Relaxed structures from a DFT study of Al on Zr's site paired with one Zr vacancy in Al3Zr (I4/mmm)

They can include metastable forms and reference structures, such as a clean host or a free molecule. Learned potentials proposed many of the starting structures, and made any amorphous part.

A periodic cell (Al151Zr48), relaxed in r2SCAN:
199
Lattice="-10.004 10.004 -8.6122 -10.004 10.004 8.6122 10.004 10.004 -8.6122" pbc="T T T"
Al -1.961 18.047 -15.05
Al -2.01 16.008 -12.931
Al 2.013 16.002 -12.93
Al -4.012 18.006 -12.919
Al 0.009 17.971 -12.928
Al -2.027 20.008 -12.908
Al -4.024 22.022 -12.907
Al -4.008 16.009 -10.779
Al 0.001 16.007 -10.795
Al -3.907 20.115 -10.764
Zr -2.006 14.006 -10.651
Zr 2.004 13.999 -10.651
Zr -5.993 18.018 -10.654
Zr -2.002 18.014 -10.676
Zr -6.006 22.014 -10.655
Zr -6.015 13.992 -10.643
Al -2.006 20.07 -8.66
Al -8.075 9.999 -8.556
Al -6.022 11.988 -8.602
Al -2.003 12.004 -8.614
Al 2.002 12.003 -8.613
Al 6.022 11.988 -8.591
Al -8.017 13.988 -8.599
Al -4.005 14.004 -8.612
Al -0.002 14.008 -8.615
Al 4.003 14.003 -8.607
Al -9.999 16.004 -8.613
Al -6.002 16.011 -8.616
Al -2.002 16.013 -8.617
Al 1.996 16.013 -8.625
Al -7.996 18.013 -8.618
Al -3.988 18.031 -8.627
Al -0.017 18.03 -8.636
Al -9.999 20.01 -8.613
Al -5.981 20.026 -8.621
Al -7.998 22.012 -8.61
Al -3.947 22.013 -8.649
Al -5.986 23.998 -8.619
Al -8.009 26.022 -8.608
Al -9.999 28.083 -8.556
Al 8.08 10.001 -8.547
Al -10 11.928 -8.547
Zr -5.979 10 -6.568
Zr -2.006 10.004 -6.572
Zr 2.001 10.001 -6.577
Zr 5.985 10.005 -6.554
Zr -10.005 14.024 -6.554
Zr -6 14.008 -6.576
Zr -2.001 14.008 -6.575
Zr 1.995 14.011 -6.578
Zr -10.001 18.007 -6.577
Zr -5.989 18.02 -6.581
Zr -1.999 18.008 -6.578
Zr -10.004 22.015 -6.572
Zr -6.003 22.008 -6.564
Zr -9.999 25.988 -6.568
Al -8.027 8.027 -6.477
Al 3.998 7.995 -6.453
Al -7.995 16.011 -6.453
Al -0.002 16.011 -6.453
Al -3.99 20.02 -6.459
Al -3.998 7.994 -6.447
Al -0.002 8.001 -6.448
Al -11.966 11.966 -6.396
Al -8.042 11.965 -6.438
Al -4 12.011 -6.443
Al 0 12.005 -6.445
Al 3.999 12.011 -6.414
Al -12.011 16.009 -6.414
Al -4 16.01 -6.446
Al -12.005 20.009 -6.445
Al -8 20.011 -6.448
Al -12.01 24.009 -6.443
Al -7.994 24.006 -6.447
Al -9.989 9.989 -6.316
Al -3.994 5.997 -4.304
Al 0 5.999 -4.304
Al 3.996 5.998 -4.308
Al -5.997 7.991 -4.318
Al -1.998 7.998 -4.309
Al 1.999 8.001 -4.31
Al -7.966 9.995 -4.315
Al -4.003 10.003 -4.303
Al -0.001 10.003 -4.31
Al 4.009 9.998 -4.293
Al -10.003 12.031 -4.296
Al -6.003 12.014 -4.319
Al -1.999 12.008 -4.306
Al 2.003 12.008 -4.312
Al -12.017 14.029 -4.294
Al -8.002 14.016 -4.306
Al -3.997 14.012 -4.306
Al 0 14.011 -4.308
Al 4.002 14.018 -4.297
Al -14.017 16.007 -4.297
Al -9.998 15.999 -4.293
Al -5.998 16.012 -4.308
Al -1.996 16.014 -4.31
Al 1.996 16.011 -4.31
Al -12.008 18.005 -4.312
Al -8 18.009 -4.31
Al -3.996 18.013 -4.306
Al -0.001 18.006 -4.316
Al -14.01 20.009 -4.308
Al -10.003 20.009 -4.31
Al -5.999 20.009 -4.304
Al -2.003 20.005 -4.31
Al -12.008 22.008 -4.306
Al -7.998 22.007 -4.31
Al -4.001 22.005 -4.3
Al -14.012 24.005 -4.306
Al -10.003 24.011 -4.303
Al -5.996 24.003 -4.304
Al -6.003 6.004 -2.164
Al -1.997 5.999 -2.164
Al 2.004 6.005 -2.166
Al -6.003 10.003 -2.182
Al -1.999 10.005 -2.17
Al 2.007 10.004 -2.174
Al -10.117 10.117 -2.175
Al -10.111 13.912 -2.152
Al -6.005 14.012 -2.167
Al -1.996 14.009 -2.169
Al 2.005 14.011 -2.171
Al -14.011 18.003 -2.171
Al -10.004 18.001 -2.174
Al -6.005 18.004 -2.166
Al -14.009 22.005 -2.169
Al -10.005 22.008 -2.17
Al -5.998 22.005 -2.164
Zr -8.018 8.019 -2.063
Zr -8.009 12.006 -2.064
Al -13.903 13.904 -2.137
Zr 0.001 16.006 -2.05
Al -1.987 18.021 -2.15
Zr -16.005 20.008 -2.051
Zr -3.988 3.988 -2.018
Zr 0.002 4.003 -2.039
Zr -3.995 8 -2.039
Zr 0.001 8.004 -2.042
Zr -4.001 12.01 -2.038
Zr 0.006 12.007 -2.043
Zr -16.005 16.005 -2.034
Zr -12.01 16.01 -2.042
Zr -8.014 15.998 -2.042
Zr -3.987 16.019 -2.031
Zr -12.006 20.002 -2.043
Zr -8.004 20.008 -2.042
Zr -4.003 20.007 -2.039
Al -1.983 3.982 0.021
Al -3.999 6.002 0.005
Al -6.009 8.008 -0.013
Al -1.999 8.003 0
Al -8.025 10.021 -0.024
Al -4.004 10.006 -0.003
Al -10.066 12.01 -0.048
Al -6.008 12.007 -0.005
Al -1.999 12.008 -0.002
Al -12.009 13.951 -0.036
Al -8.026 13.992 -0.015
Al -3.999 14.01 0.001
Al 0.006 14.01 -0.005
Al -13.993 15.991 -0.007
Al -10.021 15.985 -0.009
Al -6.007 16.007 -0.004
Al -1.983 16.026 0.01
Al -16.018 18.014 0.004
Al -12.007 18.002 0.003
Al -8.008 18 -0.006
Al -3.984 18.021 0.013
Al -14.009 20.003 -0.006
Al -10.006 20.004 -0.001
Al -6 20.004 -0.001
Zr -3.999 4 2.05
Zr -8.017 8.017 2.017
Zr -4.006 8.009 2.034
Zr -8.004 12.004 2.034
Zr -4.004 12.005 2.037
Zr -15.993 15.993 2.033
Zr -12.004 16.007 2.048
Zr -8.016 15.993 2.031
Zr -4.003 16.004 2.036
Al -10.016 10.016 2.144
Zr -12.004 12.004 2.053
Al -6.005 6.006 2.161
Al -6.007 10.007 2.159
Al -13.994 13.995 2.155
Al -10.016 13.994 2.152
Al -6.006 14.005 2.166
Al -6.007 8.008 4.302
Al -8.001 10.005 4.296
Al -10 12.008 4.302
Al -6.009 12.001 4.302
Al -12 14.005 4.312
Al -8.008 14 4.306
Al -8.01 8.01 6.464
Zr -10.003 10.004 6.537
Al -11.991 11.991 6.469
Al -8.017 11.992 6.462

A periodic cell (Al151Zr48), relaxed in r2SCAN:
199
Lattice="-10.004 10.004 -8.6122 -10.004 10.004 8.6122 10.004 10.004 -8.6122" pbc="T T T"
Al -1.958 18.048 -15.07
Al -2.009 16.002 -12.922
Al 2.011 16.004 -12.926
Al -4.006 18.001 -12.917
Al -0.002 17.978 -12.933
Al -2.043 20.017 -12.919
Al -4.014 22.011 -12.934
Al -4.007 16 -10.771
Al 0.003 15.998 -10.792
Al -4.012 20.007 -10.807
Zr 2.003 14 -10.659
Zr -2 18.002 -10.665
Zr -6.009 22.014 -10.655
Zr -6.016 13.99 -10.64
Zr -2.005 13.999 -10.647
Zr -6.013 17.997 -10.643
Al -8.088 10.012 -8.557
Al 0.01 10.01 -8.605
Al 4.026 10.027 -8.607
Al 8.062 10.02 -8.563
Al -10.02 11.947 -8.563
Al -6.028 11.987 -8.601
Al -1.998 12.004 -8.611
Al 2.03 12.02 -8.605
Al 6.016 12.048 -8.579
Al -8.026 13.982 -8.605
Al -4.006 13.998 -8.608
Al 0.009 14.004 -8.616
Al 4.066 14.001 -8.584
Al -6.013 15.999 -8.608
Al -1.997 16.002 -8.617
Al 2.026 15.988 -8.613
Al -8.014 17.998 -8.606
Al -4.004 18.004 -8.617
Al 0.01 17.999 -8.621
Al -6.009 20.003 -8.614
Al -1.999 20.004 -8.628
Al -8.009 22.006 -8.614
Al -4.005 22.009 -8.625
Al -6.013 24.017 -8.617
Al -8.027 26.039 -8.603
Al -10.012 28.096 -8.557
Zr -5.986 10.006 -6.562
Zr -2.006 10.006 -6.57
Zr 2.023 10.02 -6.567
Zr 5.992 10.007 -6.559
Zr -10.007 14.017 -6.559
Zr -6.008 14.004 -6.569
Zr -1.993 14.007 -6.573
Zr 2.008 14.007 -6.57
Zr -10.02 17.985 -6.567
Zr -6.002 18.005 -6.571
Zr -1.999 18.006 -6.586
Zr -10.006 22.014 -6.57
Zr -6.003 22.006 -6.583
Zr -10.006 25.994 -6.562
Al -8.074 8.074 -6.464
Al -8.044 11.962 -6.458
Al -12.124 12.124 -6.476
Al 4.115 12.12 -6.469
Al -12.12 15.893 -6.469
Al -4.002 7.999 -6.442
Al 0.008 8.011 -6.441
Al 4.003 8.007 -6.434
Al -4 12.011 -6.437
Al 0.011 12.004 -6.436
Al -8.007 16.005 -6.434
Al -4.001 16.004 -6.437
Al 0.009 16.007 -6.442
Al -12.004 19.997 -6.435
Al -8.011 20 -6.441
Al -4.001 20.007 -6.45
Al -12.012 24.008 -6.437
Al -7.999 24.01 -6.442
Al -10.116 10.116 -6.339
Al -3.997 6.005 -4.309
Al 0 5.998 -4.303
Al 3.995 5.997 -4.299
Al -6 7.993 -4.314
Al -1.999 8 -4.304
Al 2 8 -4.3
Al -7.974 10.006 -4.321
Al -4.003 10.002 -4.295
Al 0 10.004 -4.301
Al 3.996 10.01 -4.304
Al -10.013 12.047 -4.307
Al -5.998 12.013 -4.31
Al -1.998 12.006 -4.301
Al 2.007 12.001 -4.311
Al -12.007 14.018 -4.322
Al -7.997 14.01 -4.305
Al -3.995 14.01 -4.302
Al 0.007 14.008 -4.298
Al 3.98 14.015 -4.317
Al -14.015 16.028 -4.317
Al -10.01 16.012 -4.304
Al -5.996 16.013 -4.299
Al -1.995 16.012 -4.302
Al 2.002 16.02 -4.312
Al -12 18.001 -4.311
Al -8 18.008 -4.3
Al -3.996 18.014 -4.301
Al 0 18.003 -4.311
Al -14.008 20.001 -4.298
Al -10.004 20.008 -4.301
Al -5.998 20.008 -4.303
Al -2.005 20.008 -4.317
Al -12.006 22.006 -4.301
Al -8 22.007 -4.304
Al -3.998 22 -4.312
Al -14.01 24.003 -4.302
Al -10.002 24.011 -4.295
Al -6.005 24.005 -4.309
Al -5.986 5.986 -2.152
Al -2.009 5.987 -2.155
Al 1.994 5.994 -2.161
Al -10.002 10.002 -2.179
Al -5.994 10.001 -2.18
Al -2.001 10 -2.161
Al 1.997 10 -2.155
Al -14.013 14.013 -2.222
Al -10.003 14.016 -2.195
Al -5.996 14.011 -2.159
Al -1.996 14.009 -2.162
Al 1.997 14.01 -2.191
Al -14.01 18.011 -2.191
Al -10 18.011 -2.155
Al -5.994 18.014 -2.161
Al -14.009 22.004 -2.162
Al -10 22.009 -2.161
Al -5.987 22.017 -2.155
Zr -3.989 3.989 -2.061
Zr 0.002 4 -2.059
Zr -7.991 7.991 -2.052
Zr -12.008 12.008 -2.066
Zr -7.998 12.004 -2.053
Al -1.987 18.023 -2.145
Zr -4 20.006 -2.059
Zr -3.996 8.001 -2.047
Zr -0.012 7.989 -2.032
Zr -3.995 12.009 -2.035
Zr -0.004 12.002 -2.035
Zr -16.023 16.023 -2.035
Zr -12.009 16.013 -2.043
Zr -7.992 16.017 -2.031
Zr -3.986 16.02 -2.028
Zr -0.004 16.008 -2.046
Zr -16.008 20.012 -2.046
Zr -12.002 20.012 -2.035
Zr -7.989 20.02 -2.032
Al -2.043 3.989 0.033
Al -3.997 5.938 0.028
Al -0.023 5.978 0.005
Al -5.984 7.977 -0.001
Al -2.016 7.974 0.008
Al -7.995 9.994 -0.009
Al -4 9.995 -0.004
Al -0.006 9.994 0.007
Al -10 12.003 -0.016
Al -5.998 12.001 -0.005
Al -2 12.002 0.002
Al -12.005 14.009 -0.013
Al -8 14.008 -0.005
Al -3.994 14.01 0.004
Al 0 14.011 -0.004
Al -14.013 16.017 -0.005
Al -9.999 16.013 -0.002
Al -5.995 16.017 0.004
Al -1.983 16.032 0.011
Al -16.035 18.031 0.009
Al -12.002 18.013 -0.001
Al -7.994 18.019 0.007
Al -3.978 18.03 0.007
Al -14.011 20.008 -0.004
Zr -7.989 7.989 2.029
Zr -4.003 7.996 2.042
Zr -12.003 12.003 2.016
Zr -8.002 12.003 2.026
Zr -4.003 11.997 2.039
Zr -16.013 16.012 2.031
Zr -12.002 16.007 2.029
Zr -8.001 16.006 2.041
Zr -4 16.012 2.043
Al -5.894 5.894 2.14
Al -9.997 9.997 2.156
Al -6.003 9.995 2.17
Al -14.008 14.008 2.164
Al -10.003 14.005 2.162
Al -6 14.005 2.176
Al -6.016 8.002 4.3
Al -7.999 10.004 4.301
Al -10.004 12.009 4.296
Al -6.008 11.999 4.31
Al -11.996 14.002 4.301
Al -8.01 14 4.311
Al -8.021 8.021 6.472
Zr -10.015 10.014 6.531
Al -12.003 12.003 6.468
Al -8.019 11.991 6.467

A periodic cell (Al151Zr48), relaxed in r2SCAN:
199
Lattice="-10.004 10.004 -8.6122 -10.004 10.004 8.6122 10.004 10.004 -8.6122" pbc="T T T"
Al -1.932 18.067 -15.076
Al 1.931 18.067 -15.076
Al -2.01 16.003 -12.924
Al 2.009 16.003 -12.924
Al -4.002 17.995 -12.92
Al -0.001 17.99 -12.944
Al -2.047 20.022 -12.93
Al -4.005 22.012 -12.924
Al -4.011 15.998 -10.77
Al -0.001 15.998 -10.793
Al -4.012 20.003 -10.777
Zr -2.004 18.002 -10.669
Zr 2.003 18.002 -10.669
Zr -6.018 13.99 -10.648
Zr -2.007 13.998 -10.647
Zr 2.005 13.998 -10.647
Zr -6.021 17.99 -10.641
Zr -6.013 22.009 -10.645
Zr -6.022 26.026 -10.636
Al -4.019 10.01 -8.609
Al -0.001 10.003 -8.61
Al 4.018 10.01 -8.609
Al -10.005 11.992 -8.578
Al -6.047 12.004 -8.593
Al -2.009 12.003 -8.609
Al 2.008 12.003 -8.609
Al 6.046 12.004 -8.593
Al -8.094 13.983 -8.563
Al -4.015 13.999 -8.613
Al -0.001 14.004 -8.611
Al 4.014 13.999 -8.613
Al -10.005 15.943 -8.585
Al -6.034 15.984 -8.604
Al -2.008 16.003 -8.619
Al 2.007 16.003 -8.619
Al -8.023 17.981 -8.604
Al -4.013 17.998 -8.614
Al -0.001 18.004 -8.627
Al -6.012 19.998 -8.607
Al -2.007 20.003 -8.63
Al -8.007 22.004 -8.61
Al -4.01 22.006 -8.62
Al -6.011 24.015 -8.609
Al -8.025 26.035 -8.601
Al -10.005 28.094 -8.552
Al -8.107 10.032 -8.548
Al 8.105 10.032 -8.549
Zr -6.006 10.017 -6.559
Zr -2.007 10.004 -6.569
Zr 2.005 10.004 -6.569
Zr 6.005 10.017 -6.558
Zr -6.007 14.006 -6.568
Zr -2.006 14.006 -6.572
Zr 2.005 14.007 -6.572
Zr -10.005 18.005 -6.564
Zr -6.018 17.991 -6.569
Zr -2.001 18.006 -6.586
Zr 1.999 18.006 -6.586
Zr -10.005 22.007 -6.569
Zr -6.002 22.007 -6.571
Zr -2.003 22.006 -6.598
Zr -10.005 25.98 -6.562
Zr -6.011 26.015 -6.569
Al -11.893 12.084 -6.484
Al -8.116 12.083 -6.484
Al -11.897 15.896 -6.472
Al -8.112 15.896 -6.473
Al -4.011 8.004 -6.441
Al -0.001 8.003 -6.443
Al 4.01 8.004 -6.441
Al -4.009 12.008 -6.434
Al -0.001 12.005 -6.436
Al 4.008 12.008 -6.434
Al -4.01 16.007 -6.436
Al -0.001 16.006 -6.445
Al -12.007 19.999 -6.434
Al -8.003 19.999 -6.434
Al -4.009 20 -6.448
Al -12.012 24.006 -6.437
Al -7.997 24.006 -6.437
Al -4.005 24.011 -6.443
Al -10.006 10.109 -6.33
Al -3.998 5.996 -4.302
Al -0.001 6.004 -4.311
Al 3.997 5.996 -4.302
Al -6.003 7.991 -4.308
Al -1.999 8 -4.303
Al 1.998 8 -4.303
Al -7.959 10.018 -4.318
Al -4.004 10.002 -4.294
Al -0.001 10.002 -4.301
Al 4.003 10.002 -4.294
Al -6 12.008 -4.312
Al -2 12.005 -4.301
Al 1.998 12.005 -4.301
Al -10.005 12.054 -4.336
Al -12.029 14.006 -4.332
Al -7.98 14.006 -4.332
Al -4.001 14.01 -4.297
Al -0.001 14.007 -4.303
Al 4 14.01 -4.297
Al -14.005 16.021 -4.308
Al -10.005 16.016 -4.323
Al -6.004 16.021 -4.308
Al -1.997 16.011 -4.302
Al 1.995 16.011 -4.302
Al -12.015 18.001 -4.312
Al -7.994 18 -4.312
Al -3.997 18.011 -4.3
Al -0.001 18.005 -4.312
Al -14.011 20.006 -4.298
Al -10.005 20.003 -4.3
Al -5.998 20.006 -4.298
Al -2.003 20.007 -4.316
Al -12.011 22.006 -4.299
Al -7.998 22.006 -4.299
Al -3.998 22.005 -4.305
Al -14.014 24.004 -4.297
Al -10.005 24.007 -4.298
Al -5.996 24.004 -4.297
Al -5.995 5.994 -2.157
Al -1.987 5.988 -2.155
Al 1.986 5.988 -2.155
Al -10.005 10.005 -2.217
Al -5.993 9.999 -2.165
Al -1.998 9.999 -2.16
Al 1.997 10 -2.16
Al -14.013 14.012 -2.185
Al -10.005 14.016 -2.229
Al -5.997 14.012 -2.185
Al -1.997 14.009 -2.162
Al 1.996 14.009 -2.162
Al -14.015 18.013 -2.151
Al -10.005 18.008 -2.192
Al -5.994 18.013 -2.151
Al -14.015 22.006 -2.16
Al -10.005 22.006 -2.163
Al -5.994 22.006 -2.16
Zr -0.001 4.003 -2.085
Zr -0.001 8.003 -2.05
Zr -12.007 12.007 -2.064
Zr -8.003 12.007 -2.064
Al -1.985 18.022 -2.146
Al 1.984 18.022 -2.146
Zr -0.001 20.003 -2.102
Zr -3.987 3.986 -2.036
Zr -3.984 7.986 -2.028
Zr -3.992 12.005 -2.032
Zr -0.001 12.005 -2.039
Zr -12.01 16.012 -2.047
Zr -7.999 16.012 -2.047
Zr -3.983 16.022 -2.024
Zr -0.001 16.006 -2.049
Zr -16.022 20.019 -2.039
Zr -12.011 20.011 -2.034
Zr -7.998 20.011 -2.034
Zr -3.987 20.019 -2.039
Al -1.911 3.979 0.049
Al -3.971 5.98 0.009
Al -5.992 7.994 -0.001
Al -1.982 7.977 0.008
Al -7.998 9.999 -0.017
Al -3.994 9.994 0.005
Al -0.001 9.997 -0.001
Al -10.005 12.003 -0.02
Al -5.996 12.001 -0.008
Al -1.999 12 0.002
Al -12.011 14.008 -0.015
Al -7.998 14.008 -0.014
Al -3.994 14.011 0.003
Al -0.001 14.007 -0.004
Al -14.017 16.017 0
Al -10.005 16.012 -0.009
Al -5.992 16.017 0
Al -1.981 16.031 0.011
Al -16.037 18.032 0.015
Al -12.014 18.011 -0.002
Al -7.996 18.012 -0.002
Al -3.973 18.032 0.015
Zr -3.998 4.002 2.045
Zr -3.987 7.986 2.043
Zr -8.002 12.002 2.014
Zr -4.003 12.002 2.041
Zr -12.007 16.006 2.029
Zr -8.002 16.006 2.028
Zr -3.995 16.011 2.043
Al -5.996 6.003 2.176
Al -10.005 10.004 2.151
Al -5.997 9.995 2.165
Al -10.005 14.003 2.155
Al -6 14.007 2.17
Al -6.008 8.007 4.312
Al -8.002 10.003 4.296
Al -10.005 12.001 4.286
Al -6.007 12.001 4.307
Al -12.006 14.002 4.3
Al -8.003 14.002 4.3
Al -11.978 12.002 6.457
Al -8.031 12.002 6.457

A periodic cell (Al151Zr48), relaxed in r2SCAN:
199
Lattice="-10.004 10.004 -8.6122 -10.004 10.004 8.6122 10.004 10.004 -8.6122" pbc="T T T"
Al -1.951 18.055 -15.092
Al -2.01 16.004 -12.931
Al 2.01 16.005 -12.931
Al -4.003 17.998 -12.932
Al 0 17.977 -12.943
Al -2.038 20.014 -12.93
Al -4.011 22.021 -12.922
Al -4.016 16.001 -10.781
Al 0 15.998 -10.802
Al -4.017 20 -10.789
Al -4.01 24.016 -10.769
Zr -2.011 13.999 -10.652
Zr 2.012 13.999 -10.652
Zr -6.025 17.986 -10.653
Zr -2.001 18.006 -10.678
Zr -6.011 22.012 -10.651
Zr -2.005 22.01 -10.658
Zr -6.027 13.989 -10.643
Zr -6.019 26.022 -10.645
Al -8.087 10.01 -8.572
Al 0 10.004 -8.611
Al 8.087 10.01 -8.573
Al -10.004 11.969 -8.566
Al -6.049 12.003 -8.608
Al -2.008 12.004 -8.614
Al 2.008 12.004 -8.614
Al 6.049 12.003 -8.608
Al -8.081 13.989 -8.627
Al -4.014 13.998 -8.609
Al 0 14.004 -8.618
Al 4.014 13.998 -8.609
Al -6.032 15.985 -8.618
Al -2.006 16.003 -8.623
Al 2.007 16.003 -8.623
Al -8.021 17.981 -8.618
Al -4.012 18 -8.625
Al 0 18.005 -8.63
Al -10.004 20 -8.608
Al -6.011 19.998 -8.618
Al -2.008 20.005 -8.624
Al -8.007 22.005 -8.613
Al -4.008 22.006 -8.615
Al -6.011 24.014 -8.611
Al -8.023 26.034 -8.607
Al -10.004 28.085 -8.572
Zr -5.997 10.014 -6.57
Zr -2.009 10.007 -6.576
Zr 2.009 10.007 -6.576
Zr 5.998 10.014 -6.57
Zr -5.997 14.008 -6.561
Zr -1.999 14.007 -6.576
Zr 2 14.007 -6.577
Zr 5.998 14.008 -6.561
Zr -10.004 18.004 -6.559
Zr -6.012 17.997 -6.58
Zr -2.002 18.004 -6.594
Zr -10.004 22.015 -6.572
Zr -6.004 22.006 -6.577
Zr -10.004 25.995 -6.567
Zr -6.011 26.017 -6.576
Al -4.004 8 -6.451
Al 4.004 8 -6.451
Al -8.053 8.052 -6.48
Al -11.976 11.992 -6.454
Al -8.032 11.991 -6.454
Zr -10.004 14.021 -6.523
Al 0 16.007 -6.453
Al -4.003 20.005 -6.459
Al 0 8.003 -6.414
Al -4.003 12.012 -6.447
Al 0 12.004 -6.445
Al 4.003 12.012 -6.447
Al -12 15.997 -6.448
Al -8.008 15.997 -6.448
Al -4.004 16.005 -6.449
Al -12.002 20.005 -6.446
Al -8.005 20.005 -6.446
Al -12.009 24.009 -6.445
Al -7.998 24.009 -6.445
Al -10.005 10.068 -6.343
Al -3.988 6.003 -4.297
Al 0 6.008 -4.288
Al 3.989 6.003 -4.297
Al -6 7.994 -4.32
Al -2.005 7.992 -4.297
Al 2.006 7.992 -4.297
Al -7.966 10.01 -4.318
Al -4.002 10.003 -4.305
Al 0 9.997 -4.311
Al 4.003 10.003 -4.304
Al -10.004 12.049 -4.299
Al -5.993 12.017 -4.31
Al -2 12.006 -4.309
Al 2 12.006 -4.309
Al -12.023 14.015 -4.301
Al -7.985 14.015 -4.301
Al -3.997 14.011 -4.309
Al 0 14.005 -4.307
Al 3.998 14.011 -4.309
Al -14.012 16.012 -4.302
Al -10.004 16.011 -4.29
Al -5.996 16.012 -4.302
Al -1.997 16.009 -4.311
Al 1.997 16.009 -4.311
Al -12.008 18.009 -4.305
Al -8 18.009 -4.305
Al -3.996 18.011 -4.311
Al 0 18.006 -4.325
Al -14.009 20.009 -4.307
Al -10.004 20.006 -4.311
Al -5.998 20.009 -4.307
Al -2.008 20.009 -4.311
Al -12.008 22.006 -4.308
Al -7.999 22.006 -4.308
Al -3.989 21.998 -4.298
Al -14.016 24.004 -4.308
Al -10.004 24.01 -4.302
Al -5.992 24.004 -4.309
Al -5.988 5.997 -2.169
Al -10.004 10.007 -2.186
Al -5.987 9.996 -2.177
Al -1.999 9.993 -2.171
Al 2 9.993 -2.171
Al -10.004 14.014 -2.163
Al -5.994 14.012 -2.157
Al -1.996 14.007 -2.169
Al 1.996 14.007 -2.169
Al -14.018 18.017 -2.163
Al -10.004 18.009 -2.163
Al -5.989 18.017 -2.163
Al -1.988 18.024 -2.16
Al -14.02 22.004 -2.17
Al -10.004 22.008 -2.171
Al -5.988 22.004 -2.17
Al -1.887 5.888 -2.135
Al 1.887 5.888 -2.135
Zr -8.003 8.002 -2.066
Zr 0 16.006 -2.057
Zr -16.022 20.023 -2.054
Zr -3.985 20.023 -2.054
Zr 0 20.001 -2.095
Zr -3.977 3.985 -2.031
Zr -3.979 7.982 -2.041
Zr 0 7.993 -2.043
Zr -7.998 12.006 -2.046
Zr -3.993 12.008 -2.039
Zr 0 11.997 -2.044
Zr -12.012 16.014 -2.025
Zr -7.996 16.014 -2.025
Zr -3.985 16.018 -2.033
Zr -12.006 20.009 -2.042
Zr -8.001 20.009 -2.042
Al -1.923 3.985 -0.015
Al 0 5.936 -0.025
Al -3.972 5.981 -0.006
Al -5.991 7.996 -0.013
Al -1.982 7.977 -0.006
Al -7.996 10.001 -0.012
Al -3.993 9.995 -0.006
Al -10.004 12.005 -0.004
Al -5.996 12.002 -0.003
Al -1.997 12.001 -0.001
Al -12.01 14.009 0.004
Al -7.998 14.009 0.004
Al -3.992 14.01 0.001
Al 0 14.008 -0.009
Al -14.016 16.017 0.005
Al -10.004 16.012 0.009
Al -5.992 16.017 0.005
Al -1.981 16.03 0.005
Al -16.031 18.031 0.003
Al -12.012 18.013 0.004
Al -7.995 18.013 0.004
Al -3.977 18.031 0.003
Al -14.02 20.015 -0.009
Al -5.987 20.015 -0.009
Zr -8.001 8 2.018
Zr -3.992 7.993 2.032
Zr -12.003 12.005 2.036
Zr -8.005 12.005 2.036
Zr -3.999 12.002 2.035
Zr -12.003 16.004 2.048
Zr -8.004 16.004 2.048
Zr -3.993 16.012 2.036
Al -6 6.001 2.163
Al -10.004 10.003 2.175
Al -6.001 10.001 2.153
Al -14.006 14.008 2.198
Al -10.004 14.005 2.238
Al -6.001 14.008 2.198
Al -6.008 8.007 4.301
Al -7.995 10.005 4.301
Al -10.004 11.988 4.314
Al -6.014 11.994 4.314
Al -12.01 14.004 4.323
Al -7.997 14.004 4.323
Al -8.016 8.02 6.452
Al -11.877 12.094 6.479
Al -8.13 12.094 6.479
